Relaxed crystal structures

MgO (P63/mmc), relaxed in r2SCAN+U:
{"group": "P6_3/mmc", "cell": {"a": 2.923, "c": 5.092}, "sites": [["Mg", "2a", 0, 0, 0], ["O", "2c", "1/3", "2/3", 0.25]]}

NiO2 (I41/amd), relaxed in r2SCAN+U:
{"group": "I4_1/amd", "origin": 1, "cell": {"a": 3.735, "c": 8.663}, "sites": [["Ni", "4a", 0, 0, 0], ["O", "8e", 0, 0, 0.214]]}

MgNiO3 (R3c), relaxed in r2SCAN+U:
{"group": "R3c", "cell": {"a": 4.942, "c": 12.928}, "sites": [["Mg", "6a", 0, 0, 0.296], ["Ni", "6a", 0, 0, 0.0044], ["O", "18b", 0.053, 0.3512, 0.0754]]}

Mg5NiO6 (Amm2), relaxed in r2SCAN+U:
{"group": "Amm2", "cell": {"a": 4.175, "b": 10.64, "c": 5.936}, "sites": [["Mg", "2a", 0, 0, 0], ["Mg", "4d", 0, 0.1672, 0.4942], ["Mg", "4e", 0.5, 0.1654, 0.8332], ["Ni", "2b", 0.5, 0, 0.3384], ["O", "2a", 0, 0, 0.3381], ["O", "2b", 0.5, 0, 0.9965], ["O", "4d", 0, 0.1656, 0.8334], ["O", "4e", 0.5, 0.1698, 0.494]]}

Mg3Ni(O2)4 (R-3), relaxed in r2SCAN+U:
{"group": "R-3", "cell": {"a": 6.809, "c": 8.371}, "sites": [["Ni", "3a", 0, 0, 0], ["Mg", "9e", 0.5, 0, 0], ["O", "6c", 0, 0, 0.4113], ["O", "18f", 0.2241, 0.9516, 0.8636]]}

Mg2NiO4 (Cmmm), relaxed in r2SCAN+U:
{"group": "Cmmm", "cell": {"a": 5.917, "b": 8.231, "c": 2.871}, "sites": [["Ni", "2a", 0, 0, 0], ["Mg", "4f", 0.25, 0.25, 0.5], ["O", "4h", 0.2073, 0, 0.5], ["O", "4i", 0, 0.2283, 0]]}
